Relaxed structures from a DFT study of these cases:
- Ti on Zn's site with added H near the interface of amorphous HfO2 on amorphous InGaZn4O7
- Ti on Zn's site near the interface of amorphous HfO2 on amorphous InGaZn4O7

They can include metastable forms and reference structures, such as a clean host or a free molecule. Learned potentials proposed many of the starting structures, and made any amorphous part.

A periodic cell (Ga11Hf40In11O157TiZn43, charge +2), relaxed in HSE06:
263
Lattice="11 0 0 0 11 0 0 0 26.5684" pbc="T T T"
O 4.396 8.596 0.07
O 2.931 6.491 0.618
O 10.907 7.135 0.566
In 1.528 2.54 0.83
O 6.755 8.989 0.92
O 9.713 9.523 0.889
Zn 0.174 10.811 1.044
Zn 7.317 7.124 1.13
O 6.15 5.557 1.303
Zn 2.864 8.4 1.384
Zn 5.877 1.814 1.461
O 1.332 4.493 1.464
O 1.857 9.98 1.515
O 5.158 10.995 1.492
In 7.978 10.528 1.569
Zn 4.391 6.02 1.948
O 10.892 1.619 1.977
Zn 3.319 0.084 2.169
O 7.823 1.464 2.23
Zn 10.16 7.945 2.222
O 2.641 1.894 2.464
Zn 5.542 9.211 2.526
O 5.384 3.259 2.612
Ga 9.314 2.378 2.727
O 8.893 4.138 2.677
Zn 6.914 4.385 2.705
O 8.415 7.245 2.797
O 4.252 7.838 2.806
Zn 1.474 5.183 3.235
O 3.453 5.471 3.634
O 7.069 9.983 3.588
Zn 0.984 1.86 3.711
O 0.104 6.499 3.677
In 3.734 3.232 3.77
O 10.267 9.156 3.953
O 4.007 10.552 3.991
In 9.039 5.696 4.144
O 1.728 3.541 4.441
Zn 8.197 8.645 4.429
Zn 5.781 0.208 4.465
O 9.958 1.872 4.463
Ga 3.701 7.145 4.508
O 7.085 4.866 4.627
O 2.204 8.333 4.613
Zn 10.13 10.94 4.721
Ga 0.413 7.928 4.807
O 1.298 0.325 5.098
O 4.998 2.074 5.077
Ga 2.743 10.036 5.16
Zn 6.354 3.366 5.52
O 8.258 7.177 5.697
O 5.05 7.426 5.702
O 10.015 4.934 5.883
Zn 1.013 4.64 5.955
Zn 9.549 3.03 6.086
Zn 6.506 6.154 6.062
O 8.928 10.463 6.157
O 6.017 10.844 6.437
O 2.279 6.001 6.455
O 0.042 7.901 6.593
Ga 1.195 1.328 6.675
Zn 4.662 1.291 6.814
O 7.766 2.41 6.772
O 0.419 2.944 6.942
O 5.405 4.554 6.922
Zn 5.314 8.968 6.886
O 3.343 9.595 6.858
Ga 7.683 0.504 6.992
In 9.46 6.528 7.355
Zn 10.173 9.538 7.36
O 2.844 1.172 7.484
Zn 3.724 5.271 7.512
Zn 1.876 7.477 7.7
O 0.228 0.193 7.761
O 7.688 5.492 8.072
In 6.634 3.65 8.44
Ga 2.656 10.413 8.444
O 5.261 2.055 8.533
O 6.306 8.307 8.489
Zn 0.665 3.877 8.728
O 7.676 0.217 8.807
O 10.796 5.632 8.776
O 9.383 8.373 8.764
O 2.636 4.084 8.925
O 1.509 8.999 8.867
O 3.538 6.856 8.958
Zn 3.337 2.299 9.222
Ga 0.265 0.854 9.485
O 4.258 10.299 9.486
Zn 5.801 0.518 9.561
In 6.737 6.444 9.647
Zn 4.562 8.364 9.715
O 10.776 2.546 9.822
O 2.06 0.655 9.924
In 7.69 9.305 9.86
O 5.396 4.846 10.093
In 10.908 8.894 10.253
O 7.415 3.038 10.432
O 10.039 10.87 10.383
Zn 8.265 1.25 10.53
In 3.311 5.424 10.455
Ga 10.392 5.922 10.525
O 8.514 6.089 10.872
O 6.095 7.911 11.005
O 4.08 2.015 11.104
O 0.691 7.132 11.148
O 6.809 10.915 11.184
Zn 5.619 3.271 11.347
In 3.451 10.931 11.448
O 8.977 8.813 11.497
Zn 8.48 4.226 11.589
O 10.473 4.489 11.692
Zn 10.759 2.538 11.764
O 3.772 8.912 11.785
O 1.259 9.666 11.838
O 2.265 4.414 12.011
Zn 2.65 2.555 12.292
O 3.664 6.573 12.282
Zn 9.446 10.527 12.296
O 9.132 1.502 12.395
Ti 2.113 8.121 12.403
Zn 8.325 7.314 12.509
Ga 5.098 7.736 12.636
O 1.02 1.641 12.936
Zn 0.677 5.22 13.062
Zn 6.385 10.905 13.092
O 5.231 3.88 13.187
O 4.397 0.326 13.368
O 6.615 6.937 13.426
O 8.303 4.064 13.532
Zn 3.567 4.938 13.459
Zn 1.022 10.677 13.631
O 1.383 6.932 13.714
Zn 6.592 5.005 13.928
O 9.563 6.597 13.88
O 6.743 1.667 13.997
Ga 8.473 2.268 13.995
O 10.218 9.881 13.969
O 2.33 9.119 14.056
O 2.986 2.745 14.28
O 7.276 9.616 14.288
Zn 10.741 8.008 14.369
O 0.02 4.098 14.599
O 4.677 8.164 14.568
Hf 4.92 2.225 14.692
Zn 4.035 10.101 14.907
Hf 1.111 2.414 14.977
O 3.089 5.533 15.203
O 9.662 1.587 15.294
Hf 9.357 5.154 15.276
O 1.354 0.464 15.44
Hf 6.672 7.826 15.448
Hf 2.611 7.499 15.452
Hf 8.854 10.262 15.488
O 7.359 5.838 15.566
O 5.069 3.766 16.037
O 4.75 0.764 16.074
O 0.745 7.969 16.111
O 8.589 8.331 16.131
O 8.189 3.69 16.165
O 7.623 0.531 16.499
O 1.822 3.2 16.727
O 3.128 9.185 16.681
O 10.327 9.97 16.845
O 5.632 6.715 16.948
O 5.956 9.218 16.9
Hf 3.323 4.642 16.999
O 9.829 5.998 17.026
Hf 1.382 10.273 17.078
Hf 8.742 2.104 17.288
Hf 6.619 4.789 17.313
O 3.053 6.665 17.464
Hf 5.879 0.162 17.621
Hf 10.252 7.92 17.552
Hf 4.589 8.072 17.98
O 10.215 3.548 18.088
O 1.894 0.779 18.179
O 7.238 2.983 18.331
O 10.18 1.067 18.356
O 4.798 4.499 18.429
Hf 0.859 2.41 18.567
O 7.683 5.894 18.712
O 0.736 9.082 18.688
O 4.682 10.007 18.872
O 7.492 0.412 18.962
O 8.891 8.662 18.95
O 2.235 4.062 19.095
O 5.11 1.614 19.174
Hf 9.506 5.133 19.2
O 0.143 6.561 19.174
Hf 9.272 10.661 19.607
O 5.551 7.524 19.734
Hf 4.174 3.385 20.028
Hf 7.625 7.713 20.24
Hf 7.152 2.084 20.316
Hf 1.575 5.617 20.339
O 8.589 3.672 20.409
Hf 4.351 0.107 20.498
O 0.547 2.144 20.544
O 2.634 7.458 20.627
Hf 1.185 8.938 20.589
O 2.409 10.481 20.668
O 8.909 1.172 20.872
O 10.799 4.7 20.876
O 3.295 1.833 21.049
O 8.884 6.434 20.966
O 10.801 10.393 21.019
O 5.844 3.517 21.083
O 8.254 9.565 21.234
O 3.393 4.89 21.274
O 6.112 0.601 21.415
Hf 4.645 7.425 21.631
Hf 9.89 2.786 21.655
O 4.702 9.491 21.775
Hf 1.574 0.949 21.871
O 10.951 7.913 22.032
O 6.665 7.999 22.111
O 1.31 5.836 22.43
O 5.67 5.914 22.571
Hf 10.04 5.964 22.587
Hf 6.563 10.057 22.644
O 7.784 2.587 22.663
O 1.596 3.069 22.902
O 1.491 9.645 22.942
Hf 9.888 9.867 22.861
O 10.809 1.143 22.997
Hf 6.46 4.117 22.994
Hf 2.816 4.513 23.212
O 10.198 3.976 23.297
O 3.537 7.378 23.338
O 8.163 5.498 23.462
Hf 1.493 7.639 23.503
O 8.259 10.88 23.526
O 4.559 3.472 23.632
O 2.537 0.87 23.683
O 8.863 8.21 23.714
Hf 7.053 7.133 24.082
O 5.701 0.633 24.225
O 6.06 8.945 24.445
O 10.896 6.724 24.53
Hf 7.691 1.485 24.642
Hf 0.393 2.485 24.567
O 2.388 5.714 24.824
O 10.732 9.697 24.75
Hf 4.067 1.845 24.871
Hf 1.829 10.431 24.93
O 7.123 3.566 24.979
Zn 9.046 4.136 24.993
O 9.464 2.092 25.17
O 5.566 6.105 25.194
O 2.108 8.432 25.277
Hf 3.881 7.153 25.432
O 2.337 2.948 25.473
Hf 9.811 8.132 25.68
O 3.63 0.018 25.782
O 10.916 4.126 25.801
O 8.128 7.077 25.893
O 0.837 0.898 25.997
Hf 5.543 10.18 26.073
O 7.277 0.355 26.277
Zn 5.873 4.403 26.283
O 5.051 2.612 26.406
Hf 1.053 5.668 26.429

A periodic cell (Ga11Hf40In11O157TiZn43, charge +1, net moment 1 μB), relaxed in HSE06:
263
Lattice="11 0 0 0 11 0 0 0 26.5684" pbc="T T T"
O 4.378 8.585 0.101
O 2.918 6.478 0.638
O 10.896 7.124 0.561
In 1.522 2.516 0.834
O 6.74 8.97 0.935
O 9.702 9.512 0.881
Zn 7.319 7.109 1.135
Zn 0.172 10.79 1.051
O 6.147 5.547 1.312
Zn 2.863 8.375 1.45
Zn 5.88 1.793 1.458
O 1.309 4.47 1.462
O 1.851 9.961 1.539
O 5.153 10.976 1.508
In 7.966 10.506 1.583
O 10.892 1.6 1.987
Zn 4.402 6.028 1.979
Zn 3.317 0.066 2.18
O 7.829 1.443 2.246
Zn 10.148 7.936 2.216
O 2.646 1.881 2.464
O 5.401 3.24 2.607
Zn 5.53 9.166 2.556
Ga 9.316 2.362 2.743
O 8.901 4.122 2.683
Zn 6.922 4.375 2.71
O 8.414 7.234 2.797
O 4.232 7.807 2.872
Zn 1.474 5.162 3.224
O 3.455 5.426 3.627
O 7.059 9.963 3.593
Zn 0.989 1.846 3.71
O 0.112 6.491 3.664
In 3.748 3.214 3.766
O 10.258 9.156 3.94
O 4.001 10.56 4.009
In 9.048 5.695 4.144
O 1.737 3.525 4.44
Zn 5.784 0.201 4.462
O 9.966 1.865 4.48
Zn 8.21 8.671 4.474
O 7.103 4.862 4.631
Ga 3.635 7.054 4.616
O 2.189 8.332 4.579
Zn 10.139 10.931 4.75
Ga 0.405 7.93 4.789
O 1.286 0.303 5.083
O 5.028 2.067 5.063
Ga 2.737 10.014 5.158
Zn 6.384 3.354 5.518
O 8.286 7.174 5.696
O 5.058 7.393 5.724
Zn 1.058 4.677 5.937
O 10.053 4.944 5.875
Zn 9.576 3.042 6.099
Zn 6.533 6.14 6.086
O 8.903 10.398 6.143
O 2.394 6.075 6.312
O 6.009 10.826 6.435
Ga 1.198 1.339 6.644
O 0.083 7.904 6.585
Zn 4.696 1.308 6.809
O 7.787 2.391 6.763
O 0.469 2.977 6.923
O 5.399 4.522 6.906
Zn 5.319 8.945 6.891
O 3.291 9.488 6.862
Ga 7.688 0.477 6.99
O 2.861 1.127 7.398
In 9.483 6.545 7.359
Zn 10.204 9.534 7.387
Zn 3.748 5.306 7.508
Zn 2.001 7.622 7.599
O 0.132 0.272 7.701
O 7.671 5.505 8.025
In 6.624 3.651 8.441
Ga 2.672 10.446 8.43
O 5.254 2.049 8.538
O 6.307 8.322 8.491
Zn 0.664 3.875 8.725
O 7.665 0.216 8.803
O 10.766 5.597 8.756
O 9.412 8.371 8.778
O 1.471 9.081 8.826
O 2.643 4.109 8.882
O 3.541 6.897 8.93
Zn 3.33 2.312 9.214
Ga 0.234 0.884 9.439
O 4.234 10.324 9.485
Zn 5.786 0.519 9.603
In 6.748 6.452 9.626
O 2.042 0.749 9.828
O 10.73 2.57 9.806
Zn 4.593 8.398 9.764
In 7.727 9.308 9.867
O 5.397 4.846 10.047
In 10.972 8.933 10.313
O 7.41 3.046 10.425
In 3.311 5.447 10.431
O 10.035 10.889 10.363
Zn 8.275 1.262 10.515
Ga 10.387 5.934 10.503
O 8.511 6.089 10.854
O 6.19 7.917 11.002
O 4.064 2.011 11.094
O 0.668 7.125 11.12
O 6.838 10.925 11.186
Zn 5.604 3.274 11.331
O 9.019 8.834 11.513
In 3.328 10.915 11.462
Zn 8.483 4.233 11.586
O 10.47 4.506 11.691
Zn 10.774 2.563 11.752
O 3.894 8.931 11.771
O 1.376 9.823 11.81
O 2.265 4.438 11.994
O 3.776 6.533 12.231
Zn 2.664 2.582 12.297
Zn 9.466 10.56 12.298
O 9.142 1.526 12.382
Ti 2.205 8.088 12.394
Zn 8.336 7.328 12.492
Ga 5.143 7.749 12.628
O 1.022 1.692 12.943
Zn 0.672 5.26 13.052
Zn 6.365 10.906 13.078
O 5.243 3.867 13.175
O 4.393 0.371 13.361
Zn 3.587 4.957 13.438
O 6.638 6.944 13.433
O 8.301 4.076 13.533
Zn 1.055 10.674 13.632
O 1.366 6.936 13.761
Zn 6.585 5.01 13.925
O 9.552 6.622 13.89
O 6.754 1.661 14.002
Ga 8.475 2.277 13.978
O 10.221 9.9 13.974
O 2.34 9.186 14.143
O 2.995 2.773 14.29
O 7.26 9.625 14.293
Zn 10.763 8.025 14.355
O 0.012 4.117 14.605
O 4.69 8.168 14.58
Hf 4.924 2.21 14.679
Zn 4.021 10.11 14.872
Hf 1.116 2.44 14.967
O 3.137 5.559 15.185
O 9.635 1.594 15.293
Hf 9.355 5.175 15.271
Hf 2.611 7.529 15.423
O 1.316 0.503 15.461
Hf 6.663 7.828 15.454
Hf 8.843 10.27 15.479
O 7.349 5.842 15.57
O 5.09 3.765 16.028
O 4.746 0.758 16.075
O 0.741 8.013 16.138
O 8.581 8.34 16.135
O 8.193 3.712 16.178
O 7.618 0.528 16.519
O 1.827 3.223 16.735
O 3.122 9.171 16.741
O 5.954 9.209 16.917
O 10.297 9.993 16.862
Hf 3.338 4.654 16.967
O 9.822 6.007 17.033
O 5.622 6.705 16.957
Hf 1.369 10.263 17.059
Hf 8.744 2.111 17.27
Hf 6.615 4.784 17.306
O 3.043 6.644 17.476
Hf 10.235 7.933 17.544
Hf 5.872 0.147 17.623
Hf 4.568 8.063 17.982
O 10.218 3.556 18.089
O 1.874 0.77 18.179
O 7.232 2.962 18.327
O 10.159 1.084 18.372
O 4.792 4.483 18.426
Hf 0.86 2.41 18.562
O 7.677 5.889 18.721
O 0.695 9.107 18.702
O 4.684 9.996 18.89
O 7.469 0.374 18.989
O 8.873 8.656 18.96
O 2.224 4.043 19.129
O 5.102 1.608 19.184
Hf 9.504 5.135 19.195
O 0.14 6.565 19.185
Hf 9.269 10.655 19.596
O 5.538 7.509 19.747
Hf 4.167 3.382 20.024
Hf 7.612 7.703 20.242
Hf 7.143 2.069 20.307
Hf 1.57 5.615 20.334
O 8.58 3.663 20.407
Hf 4.344 0.099 20.504
O 0.539 2.14 20.548
O 2.624 7.462 20.632
Hf 1.172 8.936 20.587
O 2.399 10.48 20.666
O 8.897 1.16 20.876
O 10.79 4.699 20.877
O 8.872 6.427 20.975
O 10.791 10.392 21.03
O 3.289 1.831 21.055
O 5.839 3.505 21.087
O 3.408 4.912 21.273
O 8.252 9.554 21.252
O 6.102 0.593 21.428
Hf 9.878 2.777 21.65
Hf 4.634 7.411 21.636
O 4.687 9.481 21.788
Hf 1.567 0.948 21.866
O 10.938 7.913 22.038
O 6.651 7.992 22.119
O 1.303 5.833 22.428
O 5.672 5.905 22.59
Hf 10.036 5.953 22.585
O 7.784 2.576 22.677
Hf 6.547 10.048 22.654
O 1.609 3.079 22.914
O 1.508 9.632 22.94
Hf 9.862 9.854 22.852
O 10.806 1.145 22.999
Hf 6.457 4.101 22.995
Hf 2.825 4.527 23.207
O 10.197 3.964 23.293
O 3.527 7.344 23.347
O 8.16 5.484 23.472
Hf 1.486 7.635 23.502
O 8.245 10.869 23.541
O 4.555 3.465 23.639
O 2.523 0.868 23.687
O 8.844 8.2 23.719
Hf 7.035 7.118 24.085
O 5.691 0.622 24.234
O 10.889 6.715 24.526
O 6.042 8.931 24.46
Hf 0.391 2.481 24.565
Hf 7.683 1.476 24.654
O 10.728 9.678 24.736
O 2.381 5.696 24.838
Hf 4.057 1.835 24.873
Hf 1.82 10.42 24.924
O 7.111 3.556 24.987
Zn 9.037 4.128 24.986
O 9.457 2.083 25.172
O 5.55 6.101 25.211
O 2.104 8.423 25.277
O 2.328 2.926 25.491
Hf 3.863 7.146 25.455
Hf 9.8 8.12 25.674
O 3.62 0.004 25.784
O 10.905 4.12 25.795
O 8.118 7.064 25.895
O 0.824 0.878 25.999
Hf 5.528 10.164 26.091
O 7.261 0.347 26.293
Zn 5.859 4.394 26.292
O 5.042 2.598 26.409
Hf 1.042 5.654 26.434

A periodic cell (Ga11HHf40In11O157TiZn43, charge +3), relaxed in r2SCAN:
264
Lattice="11 0 0 0 11 0 0 0 26.5684" pbc="T T T"
O 4.416 8.614 0.139
O 10.98 7.111 0.553
O 2.971 6.478 0.655
In 1.515 2.495 0.861
O 6.814 8.975 0.88
O 9.743 9.49 0.882
Zn 0.189 10.775 1.036
Zn 7.34 7.098 1.073
O 6.174 5.542 1.299
Zn 2.846 8.37 1.376
Zn 5.883 1.793 1.451
O 1.335 4.461 1.501
In 8.015 10.528 1.546
O 5.156 10.974 1.547
O 1.857 9.946 1.578
Zn 4.413 5.967 1.937
O 10.879 1.559 2.012
Zn 3.327 0.03 2.229
Zn 10.192 7.921 2.166
O 7.797 1.442 2.291
Zn 5.567 9.152 2.424
O 2.62 1.835 2.528
O 5.389 3.245 2.62
O 8.909 4.122 2.599
Zn 6.936 4.349 2.642
Ga 9.311 2.361 2.701
O 8.438 7.225 2.749
O 4.294 7.807 2.825
Zn 1.46 5.138 3.266
O 3.438 5.436 3.626
O 7.039 9.946 3.572
Zn 0.97 1.829 3.744
O 0.102 6.475 3.677
In 3.719 3.203 3.764
O 10.236 9.128 3.945
In 9.074 5.656 4.064
O 3.954 10.538 4.107
Zn 8.178 8.594 4.303
Zn 5.768 0.169 4.413
Ga 3.656 7.127 4.449
O 9.937 1.881 4.458
O 1.713 3.498 4.506
O 7.121 4.851 4.581
O 2.175 8.318 4.589
Zn 10.076 10.941 4.593
Ga 0.393 7.907 4.799
O 5.016 2.012 5.038
O 1.191 0.247 5.144
Ga 2.662 10.004 5.223
Zn 6.344 3.337 5.387
O 8.25 7.182 5.628
O 4.898 7.265 5.828
O 10.01 4.891 5.864
Zn 9.48 3.002 6.046
Zn 1.011 4.565 6.02
Zn 6.559 6.128 6.004
O 8.869 10.564 6.064
O 2.182 6.033 6.395
O 5.942 10.803 6.466
O 0.041 7.945 6.62
Ga 1.099 1.217 6.727
Zn 4.586 1.284 6.75
O 7.687 2.433 6.746
O 5.358 4.513 6.791
Zn 5.235 8.954 6.81
Ga 7.612 0.535 6.954
O 0.302 2.829 6.994
O 3.153 9.413 6.963
Zn 3.921 5.699 7.122
Zn 10.006 9.54 7.174
In 9.417 6.484 7.259
O 2.798 1.067 7.449
Zn 1.918 7.606 7.605
O 0.238 0.009 7.895
O 7.598 5.527 7.986
In 6.528 3.674 8.36
O 6.2 8.305 8.391
O 5.176 2.04 8.485
O 9.151 8.384 8.579
Ga 2.614 10.382 8.556
O 10.624 5.534 8.739
O 7.796 0.27 8.772
Zn 0.38 3.717 8.776
O 3.52 6.816 8.776
Zn 3.266 2.325 9.184
O 2.254 3.936 9.162
O 1.608 8.867 9.191
Zn 5.748 0.595 9.563
Ga 0.29 0.812 9.566
In 6.685 6.462 9.601
Zn 4.498 8.3 9.597
O 4.223 10.249 9.624
In 7.461 9.362 9.803
O 2.101 0.747 9.921
O 10.351 2.329 9.851
In 10.63 8.767 9.947
O 5.295 4.905 10.015
In 3.228 5.378 10.288
Zn 8.245 1.474 10.389
O 7.317 3.189 10.385
Ga 10.198 5.802 10.459
O 8.402 6.114 10.892
O 6.052 7.992 10.915
O 10.777 10.63 10.856
O 6.854 0.077 11.077
O 4.028 2.236 11.079
O 0.423 7.133 11.064
Zn 5.565 3.421 11.373
O 8.859 8.88 11.355
H 0.992 10.252 11.532
In 3.549 0.15 11.555
O 3.577 7.384 11.648
Zn 8.354 4.265 11.661
O 10.434 4.464 11.679
Zn 10.675 2.523 11.824
Ti 1.89 7.941 11.923
O 1.798 9.834 12.067
O 2.338 4.851 12.175
Zn 9.34 10.566 12.237
O 9.009 1.523 12.3
Zn 2.67 2.793 12.398
Zn 8.291 7.403 12.525
Ga 5.171 8.05 12.648
O 4.809 9.857 12.633
O 1.003 1.877 13.013
Zn 6.477 10.858 12.984
Zn 0.481 5.432 13.088
O 5.15 4.067 13.173
O 6.553 7.035 13.413
O 3.69 0.993 13.502
O 8.204 4.105 13.558
O 1.52 7.354 13.552
O 6.545 1.665 13.823
Zn 3.52 5.049 13.773
O 9.675 6.641 13.753
O 10.261 9.987 13.837
Zn 0.995 0.018 13.931
Ga 8.288 2.28 13.916
Zn 6.506 5.09 14.004
O 7.295 9.596 14.229
O 2.937 3.232 14.391
Zn 10.69 8.162 14.394
O 10.945 4.347 14.647
O 4.521 8.205 14.598
Zn 4.074 10.321 14.616
Hf 4.81 2.266 14.712
O 2.172 9.798 14.971
Hf 1.135 2.787 15.059
O 9.386 1.528 15.18
Hf 9.289 5.317 15.384
O 3.055 5.826 15.448
Hf 8.825 10.306 15.408
Hf 2.589 7.795 15.485
Hf 6.558 7.862 15.533
O 7.297 5.911 15.606
O 1.004 0.967 15.721
O 4.785 0.72 16.029
O 5.093 3.834 16.014
O 0.648 7.651 16.03
O 8.546 8.306 16.072
O 8.257 3.759 16.193
O 7.602 0.442 16.535
O 10.43 9.878 16.53
O 1.846 3.419 16.829
O 5.383 6.613 16.968
O 5.894 9.138 16.957
Hf 1.411 10.398 17.001
Hf 8.788 2.075 17.237
Hf 3.402 4.726 17.179
O 9.805 6.006 17.174
O 2.924 8.823 17.197
Hf 6.628 4.705 17.383
Hf 10.242 7.992 17.525
Hf 5.89 0.11 17.676
O 10.242 3.495 18.083
O 2.071 0.819 18.159
O 10.237 0.97 18.235
Hf 4.527 7.947 18.205
O 7.27 2.874 18.298
O 3.021 6.321 18.345
O 4.914 4.3 18.497
Hf 0.93 2.377 18.556
O 0.468 9.384 18.634
O 7.665 5.806 18.728
O 8.821 8.675 18.88
O 7.53 0.321 18.992
O 4.773 9.914 18.951
O 5.133 1.524 19.205
O 2.336 3.878 19.213
Hf 9.545 5.122 19.215
O 0.288 6.859 19.265
Hf 9.375 10.624 19.585
O 5.66 7.45 19.828
Hf 4.205 3.265 20.104
Hf 1.827 5.705 20.14
Hf 7.214 2.009 20.324
Hf 7.691 7.742 20.3
O 8.648 3.658 20.384
Hf 1.117 8.824 20.433
O 0.631 2.043 20.525
Hf 4.377 0.005 20.552
O 2.419 10.361 20.574
O 10.948 4.705 20.744
O 2.749 7.589 20.677
O 9.003 1.154 20.824
O 8.983 6.428 20.926
O 10.89 10.377 21.049
O 5.914 3.443 21.108
O 3.355 1.711 21.171
O 3.58 5.012 21.208
O 8.374 9.535 21.255
O 6.181 0.542 21.428
Hf 10.005 2.768 21.6
Hf 4.711 7.39 21.684
Hf 1.6 0.772 21.852
O 4.721 9.464 21.875
O 10.97 7.984 22.055
O 6.728 8.013 22.159
O 1.412 5.931 22.325
Hf 10.205 5.926 22.5
O 5.772 5.902 22.64
O 7.878 2.55 22.657
Hf 6.586 10.063 22.729
O 1.732 3.227 22.945
Hf 9.914 9.876 22.861
O 10.85 1.168 22.955
Hf 6.557 4.083 22.978
O 1.617 9.722 22.981
O 10.311 3.965 23.226
Hf 2.949 4.659 23.156
O 8.285 5.495 23.436
O 3.592 7.3 23.37
Hf 1.559 7.705 23.465
O 8.298 10.892 23.545
O 4.636 3.49 23.635
O 2.411 0.986 23.77
O 8.864 8.265 23.77
Hf 7.123 7.09 24.09
O 5.734 0.593 24.22
Hf 0.539 2.481 24.51
O 10.973 6.727 24.474
O 6.054 8.896 24.502
Hf 7.774 1.511 24.651
O 10.791 9.688 24.748
Hf 4.08 1.888 24.859
Zn 9.145 4.154 24.925
O 2.466 5.687 24.86
O 7.196 3.577 24.967
Hf 1.857 10.438 24.979
O 9.555 2.095 25.122
O 5.619 6.115 25.248
O 2.168 8.428 25.282
Hf 3.935 7.162 25.464
O 2.406 2.925 25.582
Hf 9.872 8.096 25.643
O 3.671 0.03 25.774
O 10.988 4.109 25.76
O 8.211 6.996 25.898
O 0.848 0.879 26.051
Hf 5.564 10.19 26.053
Zn 5.915 4.395 26.248
O 7.284 0.395 26.303
O 5.118 2.602 26.395
Hf 1.115 5.626 26.426
